Relaxed structures from a DFT study of an O vacancy near the interface of amorphous HfO2 on amorphous In3GaZn2O8

They can include metastable forms and reference structures, such as a clean host or a free molecule. Learned potentials proposed many of the starting structures, and made any amorphous part.

A reaction's end (Ga10HHf40In30O159Zn20, charge +1), relaxed in r2SCAN:
260
Lattice="11 0 0 0 11 0 0 0 26.6804" pbc="T T T"
O 4.297 5.738 0.341
In 1.709 9.248 0.262
O 5.041 10.989 0.523
Ga 0.807 4.081 0.719
O 3.453 8.253 0.743
In 9.584 1.83 0.932
O 10.489 5.394 0.908
Zn 5.001 1.842 1.121
O 0.395 7.765 1.114
O 6.95 5.307 1.428
Zn 6.878 7.402 1.427
O 7.382 9.645 1.485
O 8.833 7.34 1.6
In 9.586 9.392 1.786
O 0.529 2.617 1.867
O 0.668 10.186 1.902
In 1.815 0.943 2.015
O 1.898 4.988 2.041
In 4.829 9.495 1.978
In 3.633 6.487 2.13
Zn 7.176 0.393 2.309
In 8.831 5.269 2.311
Zn 5.867 4.095 2.419
Ga 0.699 6.434 2.385
O 9.193 0.403 2.468
O 3.523 2.103 2.494
O 6.384 2.255 2.511
O 9.072 3.205 2.727
O 5.361 7.588 2.773
O 3.087 10.383 2.952
Zn 2.99 3.767 3.316
O 2.078 7.292 3.304
O 4.557 4.983 3.484
O 5.741 10.687 3.574
O 10.495 5.856 3.658
In 1.513 9.209 3.709
Zn 4.181 0.786 3.918
In 10.924 3.47 3.875
O 10.243 9.08 3.893
Zn 7.702 2.417 3.957
O 0.617 1.311 4.106
O 7.887 5.625 4.244
In 9.916 0.131 4.495
In 5.776 6.565 4.667
In 9.205 7.377 4.657
O 7.977 0.681 4.94
O 1.833 3.724 4.909
O 7.255 8.104 4.903
In 6.585 9.952 5.379
O 3.415 1.204 5.599
O 9.818 3.645 5.615
O 7.059 3.086 5.686
O 3.845 6.856 5.674
Ga 8.091 4.635 5.85
O 1.861 9.179 5.754
In 1.461 1.603 5.993
In 2.638 5.221 6.203
O 6.32 5.483 6.373
O 4.741 9.672 6.437
O 10.765 0.156 6.453
O 9.911 7.929 6.533
Ga 3.367 8.411 6.535
Zn 5.489 3.538 6.863
Zn 0.297 9.236 6.87
In 7.621 1.419 6.964
Ga 4.01 0.323 7.137
O 7.588 10.335 7.202
O 5.521 1.494 7.341
O 1.02 5.499 7.421
O 3.821 4.191 7.518
O 8.832 5.284 7.453
In 10.588 3.972 7.645
O 0.965 2.253 7.927
Ga 9.231 7.008 7.924
O 9.137 2.334 8.028
Zn 6.404 6.029 8.175
O 2.87 8.034 8.29
In 10.376 0.624 8.521
O 6.346 4.028 8.811
O 7.626 7.492 8.765
O 0.469 9.761 8.776
Zn 1.5 6.674 8.916
H 4.701 10.13 8.949
In 7.274 9.584 9.074
Zn 5.556 1.502 9.339
O 10.498 7.016 9.28
Zn 2.106 2.07 9.458
In 2.469 9.741 9.519
In 4.33 4.474 9.565
O 5.37 10.478 9.562
O 7.394 1.292 9.697
In 8.089 3.384 9.742
O 10.104 4.247 9.791
O 5.306 6.419 9.816
O 9.153 10.075 9.785
O 4.019 2.436 9.893
O 2.646 5.658 10.235
Ga 10.535 8.796 10.269
O 10.498 1.249 10.491
O 2.315 0.472 10.661
O 1.378 8.123 10.728
Ga 9.847 5.909 10.775
In 7.025 7.028 11.026
In 3.767 7.208 11.09
O 1.692 2.974 11.219
O 8.053 5.254 11.162
O 6.762 9.068 11.175
In 8.598 0.619 11.274
O 9.224 7.661 11.312
O 3.704 9.213 11.364
In 10.642 3.055 11.632
Ga 5.299 10.095 11.661
O 8.547 2.72 11.786
Zn 0.804 0.398 11.854
In 3.63 1.907 11.937
O 4.088 4.082 12.075
In 2.067 4.804 12.138
O 10.808 9.719 12.097
O 5.501 0.887 12.216
O 10.908 5.257 12.179
O 5.397 6.779 12.531
In 1.294 8.343 12.831
Zn 8.063 4.217 12.915
O 8.077 10.719 13.041
In 9.105 8.809 13.081
O 10.825 1.5 13.152
O 2.613 6.634 13.153
Ga 5 5.116 13.261
O 2.614 0.974 13.525
O 5.229 9.844 13.662
O 6.408 4.107 13.797
O 10.679 7.502 13.887
O 1.233 3.923 13.954
O 7.729 7.657 14.035
Zn 5.883 8.023 14.019
Hf 6.383 0.439 14.253
O 9.218 4.575 14.417
Hf 10.974 5.586 14.393
Zn 3.394 10.377 14.352
Zn 9.794 0.709 14.696
Hf 1.192 2.019 14.697
O 2.259 8.778 14.661
O 4.314 5.311 14.987
O 5.2 1.937 15.081
O 8.09 0.441 15.412
Hf 3.145 7.006 15.359
O 0.501 10.941 15.373
Zn 8.296 6.727 15.577
O 10.451 2.421 15.667
O 4.902 7.991 15.681
Hf 5.822 3.91 15.776
O 1.49 5.926 15.825
O 2.471 2.383 16.223
O 5.851 10.767 16.17
O 10 5.957 16.261
O 3.119 10.729 16.288
O 7.482 2.81 16.369
Hf 9.262 3.859 16.44
O 6.939 5.471 16.379
Hf 1.367 9.742 16.69
Hf 4.342 1.218 16.854
O 7.648 7.963 17.037
Hf 5.818 8.949 17.221
Hf 7.796 0.933 17.341
O 4.658 3.415 17.341
O 2.507 7.844 17.274
O 10.806 8.3 17.373
O 0.143 4.12 17.589
Hf 0.65 6.427 17.665
O 9.488 10.699 17.664
Hf 2.023 3.325 17.914
O 9.245 2.099 18.239
O 8.624 4.659 18.211
O 5.944 1.286 18.314
Hf 9.047 8.82 18.336
Hf 7.076 6.031 18.353
O 5.311 7.401 18.434
O 4.494 9.918 18.529
O 7.229 10.042 18.525
O 1.296 10.68 18.475
O 3.364 1.886 18.675
O 2.19 5.193 18.714
O 0.897 2.145 19.122
Hf 10.489 0.577 19.237
O 5.978 4.825 19.347
Hf 5.236 3.01 19.449
Hf 10.051 3.695 19.438
Hf 3.606 8.161 19.385
O 10.678 5.883 19.498
O 8.344 7.203 19.488
O 1.489 7.728 19.733
O 10.014 9.495 19.996
Hf 5.902 10.715 20.049
Hf 2.503 0.68 20.097
O 6.827 2.443 20.5
Hf 1.524 5.788 20.642
O 4.515 1.046 20.734
O 9.823 1.953 20.701
O 8.709 4.512 20.731
O 3.622 6.589 20.663
O 2.717 9.713 20.738
O 5.083 9.05 20.918
O 0.635 0.19 21.007
O 0.485 4.002 21.034
O 4.279 3.696 21.139
Hf 9.284 6.359 21.148
Hf 0.7 9.08 21.195
O 7.336 10.673 21.391
O 2.292 1.933 21.718
O 0.096 6.986 21.877
Hf 7.481 3.49 21.995
Hf 0.309 2.151 22.085
O 8.01 7.614 22.093
Hf 4.386 5.495 22.224
O 6.397 5.203 22.39
O 2.249 5.638 22.537
Hf 3.901 9.133 22.602
Hf 4.139 2.152 22.659
Hf 8.201 9.526 22.665
O 1.957 8.562 22.824
O 10.216 9.4 22.794
O 4.172 0.033 23.123
O 8.839 5.376 23.083
O 6.179 2.357 23.248
O 8.891 2.613 23.267
O 4.803 7.368 23.286
O 4.026 4.051 23.627
O 0.593 0.674 23.726
O 0.428 3.256 23.81
Hf 7.233 6.592 23.811
Hf 1.337 6.866 23.826
O 8.606 10.918 24.247
O 7.265 8.652 24.268
Hf 9.707 4.202 24.533
O 3.203 1.842 24.571
Hf 7.514 1.693 24.667
Hf 10.495 10.25 24.691
O 6.111 0.188 24.923
O 10.911 5.91 24.9
O 3.722 9.194 24.87
O 5.731 5.78 25.014
O 2.784 6.3 25.051
O 0.564 8.501 25.24
Hf 4.104 0.117 25.271
Hf 1.158 1.893 25.272
O 8.019 3.502 25.48
O 8.381 6.263 25.502
Hf 3.849 4.307 25.6
Hf 4.461 7.375 25.608
Hf 7.256 9.891 26.081
O 10.824 0.567 26.202
O 10.569 3.123 26.178
O 9.268 9.149 26.225
O 2.146 3.52 26.276
Zn 6.743 4.672 26.305
Hf 10.014 7.117 26.341
O 5.253 3.147 26.416
O 2.362 0.313 26.52
O 7.907 0.952 26.627
O 6.026 8.28 26.553

A reaction's end (Ga10HHf40In30O159Zn20, charge +1), relaxed in r2SCAN:
260
Lattice="11 0 0 0 11 0 0 0 26.6804" pbc="T T T"
O 4.302 5.742 0.342
In 1.708 9.251 0.263
O 5.032 0.009 0.533
Ga 0.812 4.088 0.722
O 3.453 8.258 0.744
In 9.593 1.835 0.939
O 10.491 5.397 0.919
Zn 4.992 1.867 1.106
O 0.395 7.771 1.119
O 6.953 5.315 1.433
Zn 6.883 7.412 1.431
O 7.387 9.642 1.481
O 8.836 7.341 1.603
In 9.586 9.394 1.796
O 0.524 2.63 1.878
O 0.668 10.194 1.906
In 1.811 0.953 2.006
O 1.902 5.002 2.043
In 4.832 9.5 1.971
In 3.635 6.497 2.128
Zn 7.177 0.423 2.237
In 8.832 5.275 2.322
Zn 5.869 4.105 2.419
Ga 0.702 6.443 2.393
O 9.192 0.409 2.48
O 3.509 2.136 2.466
O 6.362 2.261 2.536
O 9.062 3.208 2.748
O 5.362 7.598 2.78
O 3.092 10.4 2.943
Zn 2.982 3.786 3.324
O 2.082 7.307 3.308
O 4.558 4.992 3.485
O 5.76 10.705 3.553
O 10.503 5.859 3.671
In 1.521 9.225 3.712
Zn 4.206 0.826 3.85
In 10.912 3.479 3.89
O 10.248 9.081 3.897
Zn 7.692 2.402 3.978
O 0.622 1.321 4.111
O 7.897 5.621 4.257
In 9.93 0.131 4.508
In 5.781 6.557 4.664
In 9.23 7.374 4.688
O 1.827 3.744 4.918
O 7.27 8.092 4.896
O 7.998 0.684 4.976
In 6.62 9.947 5.329
O 3.429 1.27 5.528
O 9.828 3.647 5.648
O 7.069 3.079 5.72
O 3.849 6.86 5.682
O 1.869 9.207 5.756
Ga 8.096 4.639 5.868
In 1.469 1.644 5.99
In 2.634 5.232 6.231
O 4.723 9.696 6.347
O 6.317 5.492 6.378
O 10.788 0.165 6.463
Ga 3.368 8.418 6.525
O 9.91 7.989 6.555
Zn 5.508 3.569 6.884
Zn 0.343 9.245 6.933
Ga 4.162 0.359 6.956
In 7.616 1.407 7.01
O 7.471 10.331 7.209
O 5.516 1.519 7.392
O 8.845 5.345 7.436
O 3.821 4.182 7.517
O 1.036 5.526 7.466
In 10.579 4.007 7.678
O 0.971 2.273 7.925
Ga 9.173 7.087 7.938
H 2.925 0.222 7.952
O 9.122 2.329 8.075
Zn 6.393 6.062 8.181
O 2.885 8.088 8.28
In 10.39 0.601 8.528
O 6.355 4.061 8.797
O 7.562 7.553 8.761
O 0.58 9.804 8.822
Zn 1.505 6.719 8.965
In 7.049 9.674 9.099
O 10.457 7.039 9.274
Zn 5.414 1.293 9.414
Zn 2.073 2.091 9.483
In 4.342 4.463 9.567
In 2.662 9.693 9.638
O 4.961 10.363 9.61
O 7.299 1.172 9.656
In 8.044 3.357 9.747
O 9.111 10.036 9.693
O 10.079 4.247 9.795
O 5.301 6.417 9.84
O 3.993 2.442 9.892
O 2.662 5.643 10.243
Ga 10.547 8.819 10.235
O 10.475 1.234 10.492
O 2.329 0.467 10.653
O 1.379 8.057 10.693
Ga 9.832 5.92 10.773
In 7.046 7.065 11.012
In 8.572 0.559 11.22
O 1.661 2.958 11.237
O 8.041 5.258 11.161
In 3.802 7.157 11.164
O 6.688 9.101 11.163
O 9.202 7.672 11.32
In 10.599 3.046 11.63
O 3.585 9.138 11.63
Ga 5.191 10.123 11.585
O 8.491 2.682 11.747
Zn 0.808 0.405 11.843
In 3.616 1.922 11.952
O 4.079 4.081 12.089
In 2.05 4.793 12.134
O 10.844 9.706 12.057
O 5.471 0.895 12.22
O 10.892 5.244 12.172
O 5.446 6.758 12.556
In 1.362 8.352 12.795
Zn 8.058 4.211 12.897
O 8.114 10.717 13.03
O 10.82 1.506 13.143
In 9.159 8.808 13.094
O 2.629 6.605 13.164
Ga 5.012 5.1 13.275
O 2.596 0.962 13.522
O 5.243 9.861 13.672
O 6.412 4.072 13.796
O 10.731 7.504 13.862
O 1.229 3.922 13.96
Zn 5.904 8.052 14.007
O 7.755 7.696 14.054
Hf 6.385 0.436 14.232
Zn 3.404 10.364 14.338
O 9.218 4.571 14.4
Hf 10.979 5.589 14.387
Zn 9.782 0.705 14.665
Hf 1.185 2.014 14.697
O 2.263 8.765 14.674
O 4.327 5.299 14.999
O 5.194 1.926 15.081
O 8.091 0.426 15.403
Hf 3.156 6.998 15.365
O 0.493 10.935 15.364
Zn 8.293 6.723 15.573
O 10.44 2.413 15.661
O 4.914 7.985 15.675
Hf 5.825 3.893 15.776
O 1.495 5.922 15.828
O 2.466 2.377 16.221
O 10.001 5.952 16.249
O 5.866 10.771 16.181
O 3.12 10.723 16.28
O 7.486 2.796 16.368
Hf 9.259 3.856 16.43
O 6.952 5.454 16.373
Hf 1.369 9.738 16.672
Hf 4.346 1.205 16.854
O 7.648 7.95 17.044
Hf 5.821 8.945 17.216
Hf 7.795 0.916 17.329
O 4.662 3.403 17.342
O 2.519 7.835 17.286
O 10.81 8.291 17.369
O 0.141 4.114 17.585
Hf 0.651 6.419 17.661
O 9.489 10.687 17.66
Hf 2.023 3.317 17.911
O 9.244 2.086 18.242
O 8.626 4.651 18.209
O 5.949 1.278 18.321
Hf 7.077 6.024 18.347
Hf 9.051 8.81 18.334
O 5.311 7.394 18.43
O 4.494 9.913 18.527
O 7.233 10.031 18.528
O 1.296 10.675 18.467
O 3.364 1.88 18.675
O 2.189 5.185 18.715
O 0.896 2.139 19.121
Hf 10.489 0.569 19.231
O 5.98 4.818 19.343
Hf 5.238 3.002 19.447
Hf 10.049 3.684 19.433
Hf 3.602 8.154 19.369
O 10.677 5.875 19.499
O 8.343 7.193 19.489
O 1.484 7.721 19.734
O 10.014 9.487 19.997
Hf 5.907 10.711 20.047
Hf 2.504 0.671 20.091
O 6.824 2.438 20.509
Hf 1.523 5.782 20.639
O 4.516 1.04 20.734
O 9.825 1.945 20.703
O 8.712 4.504 20.734
O 3.62 6.586 20.658
O 2.718 9.704 20.735
O 5.088 9.049 20.92
O 0.638 0.184 21.005
O 0.486 3.995 21.034
O 4.279 3.692 21.139
Hf 9.285 6.353 21.143
Hf 0.701 9.075 21.193
O 7.339 10.673 21.394
O 2.295 1.926 21.715
O 0.094 6.982 21.881
Hf 7.481 3.486 21.997
Hf 0.314 2.147 22.079
O 8.016 7.614 22.095
Hf 4.386 5.493 22.216
O 6.398 5.202 22.389
O 2.25 5.637 22.536
Hf 3.902 9.133 22.595
Hf 4.14 2.149 22.655
Hf 8.201 9.526 22.667
O 1.957 8.561 22.824
O 10.215 9.404 22.799
O 4.177 0.031 23.125
O 8.839 5.372 23.087
O 6.179 2.357 23.259
O 8.885 2.609 23.279
O 4.8 7.367 23.285
O 4.026 4.051 23.625
O 0.597 0.672 23.729
O 0.427 3.253 23.809
Hf 7.236 6.589 23.806
Hf 1.337 6.865 23.823
O 7.263 8.649 24.27
O 8.6 10.916 24.264
Hf 9.71 4.2 24.534
O 3.204 1.842 24.571
Hf 7.509 1.699 24.679
Hf 10.498 10.251 24.692
O 6.112 0.187 24.935
O 10.912 5.909 24.905
O 3.72 9.196 24.872
O 5.733 5.784 25.013
O 2.784 6.299 25.053
O 0.566 8.502 25.242
Hf 4.104 0.117 25.271
Hf 1.159 1.897 25.27
O 8.028 3.502 25.496
O 8.38 6.267 25.506
Hf 3.852 4.312 25.596
Hf 4.461 7.377 25.602
Hf 7.265 9.882 26.073
O 10.821 0.573 26.204
O 10.578 3.13 26.183
O 9.274 9.148 26.229
O 2.153 3.52 26.282
Zn 6.755 4.689 26.305
Hf 10.015 7.116 26.346
O 5.268 3.156 26.402
O 2.359 0.315 26.519
O 6.02 8.288 26.558
O 7.898 0.956 26.654

A reaction's end (Ga10HHf40In30O159Zn20, charge +1), relaxed in r2SCAN:
260
Lattice="11 0 0 0 11 0 0 0 26.6804" pbc="T T T"
O 4.295 5.734 0.339
In 1.698 9.262 0.26
O 5.037 0.002 0.509
Ga 0.811 4.091 0.73
O 3.437 8.254 0.732
In 9.584 1.851 0.923
O 10.489 5.405 0.915
Zn 4.998 1.866 1.075
O 0.372 7.793 1.126
O 6.943 5.311 1.427
Zn 6.871 7.413 1.429
O 7.406 9.646 1.464
O 8.823 7.34 1.596
In 9.587 9.394 1.787
O 0.505 2.633 1.879
O 0.664 10.216 1.901
In 1.814 0.975 2.006
In 4.813 9.498 1.954
O 1.891 5.004 2.05
In 3.624 6.489 2.126
Zn 7.179 0.414 2.25
In 8.821 5.28 2.321
O 9.196 0.421 2.448
O 3.508 2.168 2.412
Zn 5.849 4.113 2.423
Ga 0.689 6.449 2.39
O 6.351 2.267 2.504
O 9.056 3.218 2.75
O 5.35 7.597 2.765
O 3.093 10.43 2.933
O 2.073 7.317 3.291
Zn 2.985 3.776 3.35
O 4.548 5.002 3.495
O 5.758 10.687 3.504
O 10.482 5.876 3.666
In 1.52 9.24 3.679
Zn 4.253 0.861 3.813
In 10.902 3.499 3.905
O 10.229 9.104 3.9
Zn 7.659 2.437 3.954
O 0.644 1.358 4.144
O 7.873 5.639 4.258
In 9.907 0.19 4.459
In 5.757 6.574 4.671
In 9.184 7.397 4.66
O 7.943 0.692 4.911
O 1.809 3.799 4.929
O 7.232 8.112 4.904
In 6.549 9.965 5.335
O 3.578 1.495 5.448
O 7.04 3.101 5.691
O 9.796 3.686 5.654
O 3.835 6.911 5.677
O 1.833 9.216 5.719
Ga 8.063 4.658 5.875
In 1.585 1.705 5.984
In 2.629 5.288 6.239
O 4.655 9.796 6.32
O 10.63 0.187 6.425
O 6.292 5.497 6.389
Ga 3.351 8.48 6.519
O 9.88 7.941 6.554
Zn 0.2 9.29 6.729
In 7.601 1.404 6.93
Zn 5.464 3.532 6.874
Ga 3.996 0.471 6.995
O 7.496 10.322 7.185
O 5.529 1.516 7.399
O 3.797 4.207 7.529
O 8.802 5.338 7.477
O 1.018 5.566 7.468
In 10.57 4.031 7.659
O 0.924 2.301 7.915
H 1.638 10.694 7.852
Ga 9.165 7.076 7.965
O 9.042 2.35 8.077
Zn 6.398 6.048 8.191
O 2.918 8.081 8.281
O 1.006 10.191 8.418
In 10.35 0.671 8.476
O 6.337 4.034 8.811
O 7.567 7.558 8.8
Zn 1.514 6.77 8.944
In 7.12 9.712 9.095
O 10.439 7.01 9.32
Zn 5.444 1.256 9.374
Zn 2.128 2.04 9.421
In 4.323 4.457 9.569
O 9.338 9.938 9.573
O 7.332 0.948 9.686
In 8.034 3.357 9.738
In 2.838 9.701 9.653
O 4.977 10.333 9.668
O 10.078 4.214 9.792
O 4.034 2.423 9.894
O 5.323 6.39 9.863
O 2.643 5.703 10.256
Ga 10.445 8.702 10.418
O 10.484 1.182 10.478
O 1.296 8.264 10.611
O 2.361 0.452 10.677
Ga 9.822 5.856 10.783
In 7.064 7.064 11.015
O 1.682 2.954 11.182
O 8.036 5.237 11.168
In 3.865 7.115 11.211
O 6.77 9.117 11.166
In 8.624 0.521 11.263
O 9.204 7.623 11.425
In 10.624 3.012 11.591
Ga 5.248 10.107 11.623
O 8.494 2.654 11.713
O 3.618 9.092 11.661
Zn 0.829 0.375 11.836
In 3.627 1.902 11.935
O 4.091 4.091 12.065
In 2.053 4.775 12.12
O 10.896 5.211 12.173
O 10.801 9.716 12.161
O 5.488 0.89 12.256
O 5.499 6.739 12.586
In 1.393 8.371 12.781
Zn 8.069 4.164 12.901
O 10.833 1.501 13.123
O 2.63 6.61 13.126
O 8.139 10.706 13.069
In 9.178 8.795 13.218
Ga 5.038 5.069 13.275
O 2.613 0.952 13.523
O 5.27 9.841 13.677
O 6.422 4.032 13.807
O 1.255 3.905 13.949
O 10.781 7.477 13.864
Zn 5.915 8.031 14.046
O 7.762 7.68 14.114
Hf 6.386 0.442 14.253
Zn 3.424 10.357 14.343
O 9.22 4.55 14.401
Hf 10.992 5.559 14.385
Zn 9.787 0.7 14.66
Hf 1.199 1.998 14.69
O 2.283 8.759 14.662
O 4.327 5.294 14.982
O 5.189 1.92 15.103
O 8.094 0.449 15.415
Hf 3.155 6.995 15.366
O 0.49 10.917 15.353
O 10.455 2.403 15.65
Zn 8.297 6.688 15.616
O 4.909 7.976 15.694
Hf 5.816 3.89 15.793
O 1.506 5.9 15.823
O 2.465 2.362 16.222
O 10.014 5.934 16.243
O 5.864 10.759 16.183
O 3.118 10.712 16.277
O 7.482 2.805 16.382
Hf 9.272 3.836 16.434
O 6.918 5.463 16.389
Hf 1.367 9.73 16.678
Hf 4.339 1.191 16.866
O 7.649 7.946 17.059
Hf 5.825 8.941 17.23
Hf 7.796 0.922 17.341
O 2.505 7.83 17.27
O 4.641 3.409 17.352
O 10.804 8.285 17.365
O 0.15 4.107 17.583
Hf 0.658 6.414 17.658
O 9.487 10.69 17.664
Hf 2.034 3.317 17.909
O 9.255 2.096 18.228
O 8.632 4.66 18.198
O 5.946 1.279 18.321
Hf 9.052 8.811 18.342
Hf 7.077 6.022 18.363
O 5.311 7.398 18.445
O 4.493 9.92 18.525
O 7.233 10.034 18.534
O 1.295 10.673 18.463
O 3.363 1.872 18.676
O 2.191 5.187 18.712
O 0.903 2.141 19.121
Hf 10.493 0.574 19.229
Hf 10.054 3.693 19.433
O 5.979 4.815 19.351
Hf 3.607 8.162 19.388
Hf 5.233 3 19.453
O 10.681 5.88 19.492
O 8.345 7.197 19.497
O 1.491 7.727 19.733
O 10.016 9.491 19.997
Hf 2.502 0.677 20.099
Hf 5.905 10.717 20.051
O 6.827 2.435 20.502
Hf 1.525 5.786 20.639
O 4.515 1.048 20.735
O 9.824 1.951 20.694
O 8.707 4.511 20.722
O 3.621 6.587 20.659
O 2.716 9.712 20.738
O 5.082 9.051 20.916
O 0.634 0.188 21.003
O 0.482 4.002 21.032
O 4.273 3.696 21.137
Hf 9.287 6.355 21.149
Hf 0.7 9.078 21.195
O 7.335 10.675 21.395
O 2.289 1.933 21.716
O 0.096 6.987 21.875
Hf 7.482 3.489 21.991
Hf 0.307 2.149 22.082
O 8.016 7.616 22.095
Hf 4.386 5.497 22.22
O 6.397 5.204 22.386
O 2.248 5.642 22.534
Hf 3.899 9.136 22.602
Hf 4.137 2.157 22.657
Hf 8.199 9.528 22.669
O 1.956 8.564 22.824
O 10.214 9.403 22.796
O 4.168 0.037 23.117
O 8.839 5.374 23.079
O 6.176 2.364 23.245
O 8.888 2.613 23.267
O 4.8 7.367 23.279
O 4.021 4.057 23.622
O 0.592 0.679 23.722
O 0.428 3.259 23.804
Hf 7.233 6.592 23.805
Hf 1.335 6.869 23.825
O 7.256 8.652 24.265
O 8.601 10.921 24.253
Hf 9.711 4.204 24.53
O 3.202 1.85 24.567
Hf 7.505 1.702 24.67
Hf 10.495 10.254 24.69
O 6.11 0.19 24.915
O 10.908 5.915 24.9
O 3.727 9.196 24.86
O 5.731 5.789 25.011
O 2.782 6.301 25.048
O 0.567 8.505 25.239
Hf 4.102 0.12 25.263
Hf 1.157 1.899 25.269
O 8.028 3.507 25.484
O 8.378 6.269 25.498
Hf 3.846 4.308 25.594
Hf 4.459 7.376 25.603
Hf 7.258 9.891 26.07
O 10.816 0.578 26.196
O 10.577 3.137 26.176
O 9.27 9.148 26.212
O 2.148 3.52 26.283
Zn 6.748 4.682 26.301
Hf 10.008 7.119 26.342
O 5.275 3.147 26.362
O 2.355 0.316 26.503
O 7.895 0.964 26.635
O 6.011 8.294 26.557
